Relaxed structures from a DFT study of the reaction N-H* + SiMe3(NMe2) → N-SiMe3* + HNMe2 (first ligand exchange) on amorphous Si3N4 with 4.3 NH2 and 4.3 NH per nm²

They can include metastable forms and reference structures, such as a clean host or a free molecule. Learned potentials proposed many of the starting structures, and made any amorphous part.

A slab (C5H43N47Si32), relaxed in r2SCAN+rVV10 with the first 39 atoms held:
127
Lattice="10.7284 0 0 0.5929 10.8538 0 0 0 27.5" pbc="T T F"
H 2.188 4.547 6
H 5.754 2.33 6.18
H 10.494 4.261 6.169
H 3.997 7.335 6.398
H 6.981 8.052 6.417
H 3.483 2.948 6.589
H 6.258 10.457 6.727
H 5.228 4.859 6.786
Si 1.007 4.577 6.898
H 1.956 8.568 7.009
H 10.335 1.802 7.178
N 3.734 6.919 7.282
Si 5.192 1.868 7.478
N 3.711 2.662 7.536
N 8.811 6.255 7.483
H 2.967 10.382 7.474
N 5.474 0.144 7.553
H 8.732 0.884 7.605
H 11.187 8.916 7.608
N 0.959 6.191 7.706
Si 7.428 7.49 7.714
N 8.138 0.096 7.828
Si 4.791 5.75 7.882
Si 2.231 7.385 7.867
N 10.335 8.554 8.019
N 1.193 3.546 8.275
Si 10.277 6.88 8.401
N 3.258 10.443 8.433
Si 10.619 2.415 8.501
N 6.178 6.616 8.522
Si 6.697 0.455 8.707
N 6.376 2.136 8.839
Si 2.889 3.427 8.774
Si 9.291 9.658 8.783
Si 8.696 4.95 8.914
N 7.897 8.588 8.904
N 9.094 3.269 8.985
N 3.942 4.813 9.137
N 2.371 7.853 9.543
Si 2.255 0.796 9.613
N 0.533 1.135 9.562
Si 3.484 9.261 9.633
Si 7.497 3.03 9.835
N 9.806 5.958 9.785
N 7.271 4.738 9.884
N 3.071 2.262 9.997
N 4.98 8.638 10.027
Si 6.644 8.91 10.042
Si 6.429 6.2 10.216
N 7.097 10.529 10.344
N 9.639 10.514 10.321
Si 3.915 5.104 10.82
N 3.411 10.561 10.809
Si 10.518 0.265 10.901
Si 1.957 7.072 11.108
N 7.053 7.583 11.085
N 5.014 6.283 11.246
N 2.29 5.35 11.271
Si 10.03 5.74 11.448
N 7.788 2.461 11.456
Si 8.414 10.334 11.515
Si 3.647 2.45 11.62
N 4.628 3.795 11.596
Si 4.707 7.939 11.633
N 0.954 9.679 11.62
N 10.532 4.113 11.834
N 11.099 7.055 11.769
N 4.735 1.27 12.233
N 3.033 7.993 12.153
N 10.478 1.355 12.272
Si 9.432 2.777 12.276
Si 4.372 10.708 12.251
Si 1.467 4.264 12.399
Si 10.618 8.576 12.434
N 8.936 8.864 12.393
Si 6.445 1.778 12.534
H 5.072 4.051 12.468
N 8.695 5.992 12.484
N 2.223 2.693 12.586
Si 7.905 7.49 12.557
N 5.277 9.283 12.601
Si 2.136 9.364 12.844
N 7.377 0.396 12.898
Si 1.266 1.396 13.228
H 8.644 5.343 13.262
N 2.946 10.826 13.322
H 5.534 9.122 13.565
H 7.806 10.671 13.711
N 6.204 2.827 13.867
N 8.998 3.207 13.906
N 0.849 8.817 13.885
N 1.616 4.975 13.961
N 7.068 7.488 14.043
H 6.874 3.532 14.132
H 1.278 5.921 14.074
H 5.298 2.912 14.298
H 8.533 2.459 14.41
H 9.844 3.421 14.427
H 6.653 6.649 14.414
H 0.945 8.153 14.64
H 1.358 4.395 14.748
H 7.005 8.275 14.68
N 0.777 1.819 14.836
H 10.703 1.293 15.161
H 9.508 10.373 15.241
H 5.038 10.813 15.207
H 1.523 1.692 15.51
H 5.96 0.796 15.565
H 4.716 8.537 15.88
C 5.242 0.073 15.952
H 8.21 0.941 16.041
H 8.752 7.5 16.245
N 6.476 9.64 16.215
C 9.2 10.79 16.203
C 5.483 8.664 16.652
H 9.506 0.033 16.821
H 5.948 7.693 16.825
H 4.777 0.5 16.856
Si 7.989 9.695 17.109
C 8.677 7.965 17.231
H 4.969 8.97 17.577
H 9.681 8.009 17.661
H 8.08 7.313 17.872
H 6.767 0.569 18.791
C 7.71 10.388 18.828
H 6.968 9.807 19.381
H 8.634 10.377 19.411

A slab (C5H43N47Si32), relaxed in r2SCAN+rVV10 with the first 39 atoms held:
127
Lattice="10.7284 0 0 0.5929 10.8538 0 0 0 27.5" pbc="T T F"
H 2.188 4.547 6
H 5.754 2.33 6.18
H 10.494 4.261 6.169
H 3.997 7.335 6.398
H 6.981 8.052 6.417
H 3.483 2.948 6.589
H 6.258 10.457 6.727
H 5.228 4.859 6.786
Si 1.007 4.577 6.898
H 1.956 8.568 7.009
H 10.335 1.802 7.178
N 3.734 6.919 7.282
Si 5.192 1.868 7.478
N 3.711 2.662 7.536
N 8.811 6.255 7.483
H 2.967 10.382 7.474
N 5.474 0.144 7.553
H 8.732 0.884 7.605
H 11.187 8.916 7.608
N 0.959 6.191 7.706
Si 7.428 7.49 7.714
N 8.138 0.096 7.828
Si 4.791 5.75 7.882
Si 2.231 7.385 7.867
N 10.335 8.554 8.019
N 1.193 3.546 8.275
Si 10.277 6.88 8.401
N 3.258 10.443 8.433
Si 10.619 2.415 8.501
N 6.178 6.616 8.522
Si 6.697 0.455 8.707
N 6.376 2.136 8.839
Si 2.889 3.427 8.774
Si 9.291 9.658 8.783
Si 8.696 4.95 8.914
N 7.897 8.588 8.904
N 9.094 3.269 8.985
N 3.942 4.813 9.137
N 2.371 7.853 9.543
Si 2.259 0.794 9.617
N 0.536 1.137 9.564
Si 3.485 9.261 9.629
Si 7.496 3.03 9.838
N 9.804 5.96 9.787
N 7.274 4.74 9.89
N 3.076 2.26 9.996
N 4.979 8.626 9.998
Si 6.639 8.914 10.04
Si 6.427 6.201 10.216
N 7.1 10.529 10.344
N 9.643 10.514 10.319
Si 3.918 5.101 10.822
N 3.421 10.558 10.809
Si 10.52 0.269 10.902
Si 1.961 7.069 11.102
N 7.046 7.587 11.092
N 5.015 6.285 11.249
N 2.292 5.348 11.268
Si 10.036 5.742 11.449
N 7.787 2.463 11.46
Si 8.42 10.332 11.512
Si 3.653 2.449 11.62
N 4.633 3.794 11.596
Si 4.699 7.945 11.613
N 0.956 9.686 11.623
N 10.53 4.113 11.829
N 11.106 7.055 11.762
N 3.032 7.994 12.141
N 4.739 1.27 12.239
N 10.478 1.358 12.274
Si 9.433 2.778 12.276
Si 4.376 10.707 12.263
Si 1.467 4.263 12.396
Si 10.632 8.573 12.431
N 8.952 8.863 12.395
Si 6.447 1.776 12.542
H 5.076 4.037 12.474
N 8.721 6.017 12.508
N 2.225 2.696 12.58
Si 7.909 7.502 12.554
N 5.262 9.28 12.58
Si 2.145 9.367 12.838
N 7.383 0.392 12.895
Si 1.27 1.401 13.227
H 8.595 5.325 13.239
N 2.943 10.832 13.319
H 5.743 9.088 13.452
H 7.837 10.672 13.713
N 6.197 2.834 13.862
N 9 3.204 13.909
N 0.869 8.797 13.884
N 1.602 4.973 13.961
N 6.995 7.599 14.011
H 1.237 5.907 14.077
H 6.886 3.496 14.182
H 6.383 6.824 14.231
H 8.546 2.445 14.407
H 5.327 2.833 14.366
H 9.849 3.417 14.426
H 1.01 8.081 14.582
H 1.348 4.38 14.74
N 0.793 1.84 14.835
H 7.467 7.922 14.859
H 10.733 1.307 15.182
H 6.255 10.392 15.236
H 9.535 10.634 15.232
H 1.553 1.725 15.496
H 9.431 6.811 15.969
H 10.152 8.417 16.126
C 8.761 0.063 16.273
H 8.543 1.135 16.308
C 6.301 10.544 16.316
H 5.565 0.759 16.5
C 9.474 7.709 16.601
H 7.148 6.44 16.729
N 8.147 8.289 16.726
H 5.445 10.022 16.75
H 10.282 10.751 16.827
Si 7.93 9.991 17.048
C 7.209 7.357 17.328
H 6.208 7.791 17.371
H 9.899 7.409 17.572
H 7.501 7.065 18.348
C 7.899 10.34 18.889
H 7.195 0.555 19.088
H 7.068 9.828 19.38
H 8.823 10.009 19.371

A slab (C5H43N47Si32), relaxed in r2SCAN+rVV10 with the first 39 atoms held:
127
Lattice="10.7284 0 0 0.5929 10.8538 0 0 0 27.5" pbc="T T F"
H 2.188 4.547 6
H 5.754 2.33 6.18
H 10.494 4.261 6.169
H 3.997 7.335 6.398
H 6.981 8.052 6.417
H 3.483 2.948 6.589
H 6.258 10.457 6.727
H 5.228 4.859 6.786
Si 1.007 4.577 6.898
H 1.956 8.568 7.009
H 10.335 1.802 7.178
N 3.734 6.919 7.282
Si 5.192 1.868 7.478
N 3.711 2.662 7.536
N 8.811 6.255 7.483
H 2.967 10.382 7.474
N 5.474 0.144 7.553
H 8.732 0.884 7.605
H 11.187 8.916 7.608
N 0.959 6.191 7.706
Si 7.428 7.49 7.714
N 8.138 0.096 7.828
Si 4.791 5.75 7.882
Si 2.231 7.385 7.867
N 10.335 8.554 8.019
N 1.193 3.546 8.275
Si 10.277 6.88 8.401
N 3.258 10.443 8.433
Si 10.619 2.415 8.501
N 6.178 6.616 8.522
Si 6.697 0.455 8.707
N 6.376 2.136 8.839
Si 2.889 3.427 8.774
Si 9.291 9.658 8.783
Si 8.696 4.95 8.914
N 7.897 8.588 8.904
N 9.094 3.269 8.985
N 3.942 4.813 9.137
N 2.371 7.853 9.543
Si 2.261 0.795 9.616
N 0.54 1.14 9.564
Si 3.485 9.26 9.63
Si 7.496 3.029 9.839
N 9.802 5.961 9.787
N 7.274 4.74 9.891
N 3.076 2.262 9.998
N 4.98 8.628 10.002
Si 6.639 8.915 10.04
Si 6.427 6.2 10.217
N 7.1 10.53 10.34
N 9.644 10.528 10.313
Si 3.917 5.1 10.822
N 3.423 10.559 10.808
Si 10.522 0.274 10.899
Si 1.962 7.068 11.102
N 7.041 7.589 11.097
N 5.014 6.283 11.247
N 2.291 5.346 11.271
N 7.785 2.461 11.463
Si 10.031 5.745 11.45
Si 8.422 10.342 11.503
Si 3.649 2.45 11.623
N 4.631 3.794 11.6
Si 4.705 7.943 11.617
N 0.961 9.689 11.614
N 10.525 4.116 11.833
N 11.106 7.055 11.761
N 3.035 7.993 12.139
N 4.735 1.271 12.24
N 10.475 1.359 12.274
Si 9.43 2.779 12.28
Si 4.375 10.707 12.262
Si 1.463 4.264 12.399
Si 10.635 8.578 12.421
N 8.959 8.871 12.368
Si 6.442 1.775 12.542
H 5.07 4.042 12.478
N 8.712 6.019 12.507
N 2.22 2.696 12.585
Si 7.918 7.515 12.551
N 5.264 9.281 12.585
Si 2.147 9.365 12.832
N 7.376 0.388 12.895
Si 1.266 1.398 13.228
H 8.608 5.337 13.251
N 2.942 10.831 13.318
H 5.712 9.096 13.476
H 7.779 10.634 13.68
N 6.197 2.822 13.872
N 9 3.212 13.911
N 0.871 8.795 13.874
N 1.592 4.97 13.967
N 7.069 7.661 14.044
H 1.21 5.896 14.094
H 6.876 3.499 14.179
H 8.535 2.473 14.428
H 5.317 2.841 14.359
H 9.843 3.445 14.427
H 6.601 6.852 14.426
H 1.001 8.073 14.567
H 1.352 4.369 14.744
N 0.779 1.819 14.838
H 7.537 8.196 14.776
H 8.624 0.134 15.192
H 10.696 1.306 15.16
H 1.522 1.674 15.513
H 9.579 6.835 15.49
H 6.279 0.094 15.743
H 10.308 9.798 15.865
C 9.413 10.382 16.084
N 8.276 9.507 16.36
C 9.859 7.033 16.528
H 10.857 7.476 16.54
C 7.061 10.277 16.59
H 6.199 9.616 16.689
H 6.47 7.001 16.769
H 9.03 0.213 16.922
H 9.928 6.072 17.045
Si 8.615 8.133 17.389
H 6.525 0.057 17.49
C 7.014 7.216 17.69
H 7.226 6.262 18.178
H 6.345 7.775 18.348
H 10.268 9.204 18.911
C 9.326 8.665 19.039
H 8.639 9.321 19.58
H 9.528 7.802 19.678

A slab (C5H43N47Si32), relaxed in r2SCAN+rVV10 with the first 39 atoms held:
127
Lattice="10.7284 0 0 0.5929 10.8538 0 0 0 27.5" pbc="T T F"
H 2.188 4.547 6
H 5.754 2.33 6.18
H 10.494 4.26 6.169
H 3.997 7.335 6.398
H 6.981 8.052 6.418
H 3.483 2.948 6.589
H 6.258 10.457 6.727
H 5.228 4.858 6.786
Si 1.007 4.578 6.898
H 1.956 8.568 7.009
H 10.335 1.802 7.178
N 3.734 6.919 7.282
Si 5.192 1.868 7.478
N 3.711 2.662 7.536
N 8.811 6.255 7.483
H 2.967 10.382 7.474
N 5.474 0.144 7.553
H 8.732 0.884 7.606
H 11.187 8.916 7.608
N 0.959 6.191 7.706
Si 7.428 7.49 7.714
N 8.138 0.096 7.828
Si 4.791 5.75 7.882
Si 2.231 7.385 7.867
N 10.335 8.554 8.019
N 1.193 3.546 8.276
Si 10.277 6.88 8.401
N 3.258 10.443 8.433
Si 10.619 2.415 8.501
N 6.178 6.616 8.522
Si 6.696 0.455 8.708
N 6.376 2.136 8.84
Si 2.89 3.427 8.774
Si 9.291 9.658 8.783
Si 8.696 4.95 8.914
N 7.897 8.588 8.904
N 9.094 3.269 8.985
N 3.942 4.813 9.137
N 2.371 7.853 9.543
Si 2.259 0.794 9.616
N 0.537 1.138 9.564
Si 3.486 9.261 9.628
Si 7.496 3.03 9.838
N 9.804 5.959 9.787
N 7.274 4.74 9.891
N 3.077 2.26 9.996
N 4.979 8.625 9.997
Si 6.639 8.915 10.04
Si 6.427 6.201 10.216
N 7.1 10.53 10.344
N 9.642 10.517 10.318
Si 3.918 5.1 10.822
N 3.422 10.558 10.808
Si 10.521 0.269 10.901
Si 1.961 7.069 11.1
N 7.044 7.588 11.094
N 5.014 6.284 11.248
N 2.292 5.348 11.267
N 7.787 2.462 11.46
Si 10.036 5.743 11.45
Si 8.42 10.334 11.512
Si 3.653 2.449 11.619
N 4.633 3.794 11.595
Si 4.699 7.945 11.612
N 0.958 9.685 11.62
N 10.53 4.114 11.834
N 11.107 7.056 11.76
N 3.032 7.994 12.14
N 4.739 1.27 12.24
N 10.478 1.356 12.274
Si 9.433 2.777 12.277
Si 4.376 10.707 12.262
Si 1.468 4.263 12.395
Si 10.633 8.574 12.428
N 8.954 8.864 12.39
Si 6.446 1.777 12.541
H 5.077 4.032 12.475
N 8.723 6.019 12.511
N 2.224 2.696 12.577
Si 7.911 7.505 12.553
N 5.26 9.28 12.58
Si 2.145 9.367 12.836
N 7.381 0.392 12.897
Si 1.27 1.402 13.225
H 8.593 5.328 13.241
N 2.942 10.832 13.318
H 5.763 9.094 13.442
H 7.824 10.668 13.711
N 6.193 2.845 13.853
N 9.001 3.194 13.913
N 0.868 8.799 13.882
N 1.611 4.977 13.958
N 7.007 7.618 14.017
H 1.274 5.923 14.065
H 6.897 3.479 14.194
H 6.38 6.855 14.239
H 8.556 2.425 14.405
H 5.34 2.812 14.385
H 9.851 3.405 14.428
H 1.004 8.085 14.582
H 1.341 4.398 14.742
N 0.799 1.849 14.833
H 7.509 7.91 14.859
H 10.754 1.303 15.194
H 9.554 10.609 15.205
H 6.241 10.246 15.341
H 1.568 1.756 15.487
H 9.511 6.765 16.025
H 10.238 8.364 16.219
C 8.825 0.022 16.257
H 8.619 1.095 16.321
C 6.365 10.509 16.393
H 5.687 0.743 16.472
H 7.209 6.405 16.727
C 9.536 7.658 16.663
N 8.211 8.251 16.741
H 10.365 10.691 16.77
H 5.521 10.078 16.937
Si 8.015 9.954 17.074
C 7.246 7.329 17.316
H 6.245 7.766 17.309
H 9.921 7.35 17.648
H 7.493 7.049 18.351
C 8.048 10.304 18.915
H 7.312 0.515 19.117
H 7.257 9.764 19.44
H 9.002 10.009 19.359

A slab (C3H36N46Si32), relaxed in r2SCAN+rVV10 with the first 39 atoms held:
117
Lattice="10.7284 0 0 0.5929 10.8538 0 0 0 27.5" pbc="T T F"
H 2.188 4.547 6
H 5.754 2.33 6.18
H 10.494 4.261 6.169
H 3.997 7.335 6.398
H 6.981 8.052 6.417
H 3.483 2.948 6.589
H 6.258 10.457 6.727
H 5.228 4.859 6.786
Si 1.007 4.577 6.898
H 1.956 8.568 7.009
H 10.335 1.802 7.178
N 3.734 6.919 7.282
Si 5.192 1.868 7.478
N 3.711 2.662 7.536
N 8.811 6.255 7.483
H 2.967 10.382 7.474
N 5.474 0.144 7.553
H 8.732 0.884 7.605
H 11.187 8.916 7.608
N 0.959 6.191 7.706
Si 7.428 7.49 7.714
N 8.138 0.096 7.828
Si 4.791 5.75 7.882
Si 2.231 7.385 7.867
N 10.335 8.554 8.019
N 1.193 3.546 8.275
Si 10.277 6.88 8.401
N 3.258 10.443 8.433
Si 10.619 2.415 8.501
N 6.178 6.616 8.522
Si 6.697 0.455 8.707
N 6.376 2.136 8.839
Si 2.889 3.427 8.774
Si 9.291 9.658 8.783
Si 8.696 4.95 8.914
N 7.897 8.588 8.904
N 9.094 3.269 8.985
N 3.942 4.813 9.137
N 2.371 7.853 9.543
Si 2.262 0.795 9.616
N 0.54 1.137 9.56
Si 3.482 9.263 9.633
Si 7.498 3.029 9.839
N 9.796 5.966 9.782
N 7.276 4.741 9.897
N 3.083 2.259 9.994
N 4.977 8.628 10.004
Si 6.637 8.918 10.04
Si 6.423 6.201 10.216
N 7.102 10.531 10.346
N 9.647 10.515 10.318
Si 3.922 5.091 10.825
N 3.423 10.563 10.813
Si 10.533 0.258 10.897
Si 1.962 7.061 11.098
N 7.037 7.591 11.1
N 5.011 6.283 11.25
N 2.295 5.336 11.273
Si 10.029 5.745 11.438
N 7.792 2.457 11.458
Si 8.425 10.338 11.512
Si 3.653 2.445 11.621
N 4.636 3.787 11.601
Si 4.693 7.943 11.618
N 0.971 9.664 11.594
N 11.105 7.05 11.744
N 10.51 4.11 11.786
N 3.027 7.984 12.146
N 4.734 1.267 12.256
N 10.491 1.349 12.27
Si 9.444 2.759 12.271
Si 4.368 10.702 12.274
Si 1.431 4.236 12.362
Si 10.634 8.569 12.411
N 8.958 8.863 12.385
Si 6.453 1.773 12.545
H 5.106 4.003 12.476
N 8.736 6.032 12.521
Si 7.914 7.511 12.547
N 2.214 2.694 12.565
N 5.253 9.273 12.594
N 7.385 0.387 12.898
Si 2.127 9.347 12.851
H 8.517 5.306 13.191
Si 1.275 1.387 13.255
N 2.927 10.81 13.334
H 5.759 9.117 13.459
H 7.9 10.695 13.743
N 6.224 2.895 13.821
N 9.087 3.202 13.918
N 0.858 8.734 13.878
N 1.326 4.854 13.983
N 7.02 7.625 14.034
H 1.05 5.829 14.051
H 7.05 3.338 14.204
H 6.365 6.877 14.226
H 9.835 3.776 14.298
H 8.928 2.421 14.545
H 5.516 2.688 14.509
H 2.17 4.727 14.529
N 0.864 1.651 14.904
H 7.6 7.757 14.854
H 0.619 2.593 15.175
H 9.735 6.695 15.319
H 8.936 9.736 15.445
H 9.606 0.126 15.533
H 1.567 1.295 15.536
Si 11.188 8.716 15.55
C 9.884 10.008 15.921
C 10.449 7.065 16.062
H 0.473 6.284 16.193
H 2.485 9.967 16.255
H 2.745 8.23 16.358
C 2.015 9.024 16.54
H 9.915 7.169 17.012
H 9.699 10.101 16.995
H 1.813 9.052 17.613

A slab (C3H36N46Si32), relaxed in r2SCAN+rVV10 with the first 39 atoms held:
117
Lattice="10.7284 0 0 0.5929 10.8538 0 0 0 27.5" pbc="T T F"
H 2.188 4.547 6
H 5.754 2.33 6.18
H 10.494 4.261 6.169
H 3.997 7.335 6.398
H 6.981 8.052 6.417
H 3.483 2.948 6.589
H 6.258 10.457 6.727
H 5.228 4.859 6.786
Si 1.007 4.577 6.898
H 1.956 8.568 7.009
H 10.335 1.802 7.178
N 3.734 6.919 7.282
Si 5.192 1.868 7.478
N 3.711 2.662 7.536
N 8.811 6.255 7.483
H 2.967 10.382 7.474
N 5.474 0.144 7.553
H 8.732 0.884 7.605
H 11.187 8.916 7.608
N 0.959 6.191 7.706
Si 7.428 7.49 7.714
N 8.138 0.096 7.828
Si 4.791 5.75 7.882
Si 2.231 7.385 7.867
N 10.335 8.554 8.019
N 1.193 3.546 8.275
Si 10.277 6.88 8.401
N 3.258 10.443 8.433
Si 10.619 2.415 8.501
N 6.178 6.616 8.522
Si 6.697 0.455 8.707
N 6.376 2.136 8.839
Si 2.889 3.427 8.774
Si 9.291 9.658 8.783
Si 8.696 4.95 8.914
N 7.897 8.588 8.904
N 9.094 3.269 8.985
N 3.942 4.813 9.137
N 2.371 7.853 9.543
Si 2.261 0.794 9.617
N 0.538 1.14 9.565
Si 3.483 9.261 9.631
Si 7.496 3.029 9.839
N 9.804 5.955 9.786
N 7.274 4.741 9.894
N 3.079 2.259 9.994
N 4.977 8.625 10.003
Si 6.637 8.916 10.04
Si 6.424 6.2 10.217
N 7.098 10.53 10.344
N 9.64 10.521 10.318
Si 3.918 5.099 10.822
N 3.423 10.56 10.81
Si 10.525 0.263 10.896
Si 1.961 7.067 11.093
N 7.043 7.589 11.097
N 2.291 5.347 11.26
N 5.012 6.286 11.251
N 7.786 2.458 11.46
Si 10.042 5.738 11.45
Si 8.417 10.342 11.512
Si 3.652 2.448 11.618
N 4.632 3.792 11.594
Si 4.69 7.945 11.618
N 0.97 9.669 11.58
N 11.105 7.061 11.737
N 10.53 4.108 11.837
N 3.025 7.993 12.14
N 4.732 1.267 12.246
N 10.475 1.343 12.281
Si 9.432 2.771 12.281
Si 4.367 10.704 12.269
Si 1.473 4.269 12.399
Si 10.632 8.575 12.399
N 8.956 8.868 12.386
Si 6.441 1.777 12.544
H 5.076 4.024 12.477
N 8.738 6.029 12.52
Si 7.917 7.507 12.544
N 2.222 2.696 12.573
N 5.252 9.275 12.594
Si 2.129 9.361 12.834
N 7.373 0.391 12.9
Si 1.267 1.409 13.225
H 8.577 5.319 13.226
N 2.922 10.826 13.321
H 5.76 9.122 13.459
H 7.834 10.674 13.722
N 6.185 2.862 13.839
N 8.997 3.198 13.911
N 1.631 5.015 13.938
N 0.86 8.752 13.867
H 1.387 5.994 14.017
N 7.016 7.62 14.03
H 6.902 3.474 14.194
H 6.319 6.9 14.186
H 8.556 2.444 14.427
H 5.357 2.794 14.407
H 9.839 3.444 14.424
H 1.311 4.493 14.742
N 0.821 1.9 14.826
H 7.601 7.671 14.855
H 9.236 0.013 15.084
H 0.083 1.367 15.267
H 9.868 6.689 15.412
H 1.613 1.919 15.458
Si 11.175 8.808 15.529
H 8.798 9.565 15.636
C 9.771 10.039 15.797
C 10.557 7.142 16.133
H 2.336 10.275 16.187
H 0.652 6.44 16.278
H 2.753 8.576 16.375
C 1.952 9.307 16.515
H 9.767 10.445 16.813
H 10.031 7.237 17.088
H 1.733 9.362 17.584

A slab (C3H36N46Si32), relaxed in r2SCAN+rVV10 with the first 39 atoms held:
117
Lattice="10.7284 0 0 0.5929 10.8538 0 0 0 27.5" pbc="T T F"
H 2.188 4.547 6
H 5.754 2.33 6.18
H 10.494 4.261 6.169
H 3.997 7.335 6.398
H 6.981 8.052 6.417
H 3.483 2.948 6.589
H 6.258 10.457 6.727
H 5.228 4.859 6.786
Si 1.007 4.577 6.898
H 1.956 8.568 7.009
H 10.335 1.802 7.178
N 3.734 6.919 7.282
Si 5.192 1.868 7.478
N 3.711 2.662 7.536
N 8.811 6.255 7.483
H 2.967 10.382 7.474
N 5.474 0.144 7.553
H 8.732 0.884 7.605
H 11.187 8.916 7.608
N 0.959 6.191 7.706
Si 7.428 7.49 7.714
N 8.138 0.096 7.828
Si 4.791 5.75 7.882
Si 2.231 7.385 7.867
N 10.335 8.554 8.019
N 1.193 3.546 8.275
Si 10.277 6.88 8.401
N 3.258 10.443 8.433
Si 10.619 2.415 8.501
N 6.178 6.616 8.522
Si 6.697 0.455 8.707
N 6.376 2.136 8.839
Si 2.889 3.427 8.774
Si 9.291 9.658 8.783
Si 8.696 4.95 8.914
N 7.897 8.588 8.904
N 9.094 3.269 8.985
N 3.942 4.813 9.137
N 2.371 7.853 9.543
Si 2.262 0.795 9.617
N 0.54 1.14 9.564
Si 3.483 9.262 9.631
Si 7.499 3.027 9.841
N 9.798 5.963 9.783
N 7.277 4.741 9.899
N 3.08 2.26 9.995
N 4.977 8.626 10.002
Si 6.637 8.917 10.04
Si 6.424 6.2 10.217
N 7.1 10.531 10.344
N 9.644 10.524 10.318
Si 3.923 5.092 10.824
N 3.426 10.561 10.81
Si 10.533 0.263 10.901
Si 1.962 7.062 11.096
N 7.039 7.59 11.098
N 2.297 5.338 11.273
N 5.012 6.284 11.251
Si 10.029 5.743 11.441
N 7.792 2.452 11.46
Si 8.422 10.344 11.51
Si 3.656 2.449 11.62
N 4.644 3.788 11.593
Si 4.692 7.945 11.616
N 0.969 9.658 11.575
N 11.106 7.05 11.744
N 10.512 4.11 11.803
N 3.027 7.985 12.143
N 4.732 1.266 12.253
N 10.499 1.342 12.287
Si 9.444 2.754 12.281
Si 4.364 10.703 12.274
Si 1.434 4.246 12.37
Si 10.632 8.571 12.4
N 8.956 8.866 12.382
Si 6.448 1.773 12.545
H 5.108 4.003 12.471
N 8.739 6.035 12.526
Si 7.914 7.512 12.546
N 2.226 2.711 12.573
N 5.253 9.275 12.593
Si 2.126 9.354 12.831
N 7.381 0.388 12.902
H 8.523 5.305 13.194
Si 1.301 1.412 13.274
N 2.917 10.81 13.321
H 5.748 9.118 13.464
H 7.853 10.673 13.727
N 6.202 2.891 13.821
N 9.045 3.218 13.913
N 0.857 8.748 13.867
N 1.342 4.876 13.99
N 7.015 7.623 14.032
H 1.013 5.834 14.054
H 7.002 3.378 14.202
H 6.337 6.888 14.2
H 9.831 3.708 14.331
H 8.799 2.446 14.522
H 5.475 2.697 14.492
H 2.216 4.815 14.499
N 1.021 1.847 14.902
H 7.597 7.705 14.856
H 0.899 2.83 15.1
H 9.372 0.116 15.155
H 0.473 1.268 15.518
H 9.784 6.776 15.471
Si 11.195 8.83 15.535
H 8.854 9.674 15.558
C 9.831 10.101 15.805
C 10.524 7.193 16.162
H 2.415 10.247 16.162
H 0.58 6.442 16.279
H 2.774 8.536 16.358
C 1.998 9.294 16.497
H 9.783 10.439 16.844
H 10.039 7.318 17.134
H 1.792 9.364 17.568

A slab (C3H36N46Si32), relaxed in r2SCAN+rVV10 with the first 39 atoms held:
117
Lattice="10.7284 0 0 0.5929 10.8538 0 0 0 27.5" pbc="T T F"
H 2.188 4.547 6
H 5.754 2.33 6.18
H 10.494 4.26 6.169
H 3.997 7.335 6.398
H 6.981 8.052 6.418
H 3.483 2.948 6.589
H 6.258 10.457 6.727
H 5.228 4.858 6.786
Si 1.007 4.578 6.898
H 1.956 8.568 7.009
H 10.335 1.802 7.178
N 3.734 6.919 7.282
Si 5.192 1.868 7.478
N 3.711 2.662 7.536
N 8.811 6.255 7.483
H 2.967 10.382 7.474
N 5.474 0.144 7.553
H 8.732 0.884 7.606
H 11.187 8.916 7.608
N 0.959 6.191 7.706
Si 7.428 7.49 7.714
N 8.138 0.096 7.828
Si 4.791 5.75 7.882
Si 2.231 7.385 7.867
N 10.335 8.554 8.019
N 1.193 3.546 8.276
Si 10.277 6.88 8.401
N 3.258 10.443 8.433
Si 10.619 2.415 8.501
N 6.178 6.616 8.522
Si 6.696 0.455 8.708
N 6.376 2.136 8.84
Si 2.89 3.427 8.774
Si 9.291 9.658 8.783
Si 8.696 4.95 8.914
N 7.897 8.588 8.904
N 9.094 3.269 8.985
N 3.942 4.813 9.137
N 2.371 7.853 9.543
Si 2.26 0.795 9.616
N 0.538 1.14 9.565
Si 3.483 9.261 9.63
Si 7.496 3.029 9.839
N 9.804 5.954 9.786
N 7.274 4.741 9.893
N 3.079 2.259 9.994
N 4.978 8.626 10.004
Si 6.637 8.916 10.04
Si 6.424 6.2 10.216
N 7.098 10.53 10.344
N 9.639 10.52 10.319
Si 3.918 5.099 10.822
N 3.423 10.56 10.81
Si 10.525 0.262 10.896
Si 1.961 7.068 11.093
N 7.043 7.588 11.097
N 2.291 5.347 11.259
N 5.013 6.286 11.251
Si 10.042 5.738 11.45
N 7.786 2.458 11.46
Si 8.417 10.341 11.513
Si 3.652 2.448 11.617
N 4.633 3.792 11.593
Si 4.691 7.945 11.618
N 0.969 9.668 11.582
N 11.105 7.061 11.738
N 10.531 4.108 11.838
N 3.025 7.993 12.14
N 4.732 1.267 12.246
N 10.476 1.342 12.281
Si 9.432 2.77 12.281
Si 4.368 10.704 12.268
Si 1.473 4.269 12.398
Si 10.632 8.575 12.401
N 8.955 8.867 12.387
Si 6.442 1.777 12.544
H 5.077 4.023 12.476
N 8.736 6.026 12.518
Si 7.917 7.505 12.544
N 2.222 2.695 12.571
N 5.254 9.276 12.594
Si 2.13 9.361 12.835
N 7.375 0.391 12.9
Si 1.268 1.409 13.224
H 8.583 5.32 13.229
N 2.922 10.826 13.32
H 5.753 9.122 13.464
H 7.84 10.676 13.724
N 6.186 2.863 13.838
N 8.997 3.195 13.912
N 1.636 5.018 13.935
N 0.86 8.753 13.869
H 1.405 6.001 14.007
N 7.014 7.613 14.03
H 6.905 3.473 14.193
H 6.322 6.888 14.183
H 8.553 2.439 14.423
H 5.361 2.793 14.409
H 9.841 3.431 14.426
H 1.306 4.506 14.741
N 0.823 1.907 14.824
H 7.597 7.664 14.856
H 9.242 0.014 15.163
H 0.097 1.365 15.275
H 1.619 1.944 15.451
H 9.907 6.661 15.455
Si 11.189 8.798 15.535
H 8.803 9.517 15.574
C 9.758 9.993 15.815
C 10.615 7.121 16.152
H 2.335 10.298 16.159
H 0.724 6.43 16.266
H 2.771 8.608 16.383
C 1.961 9.333 16.509
H 9.698 10.329 16.854
H 10.122 7.207 17.125
H 1.743 9.409 17.576
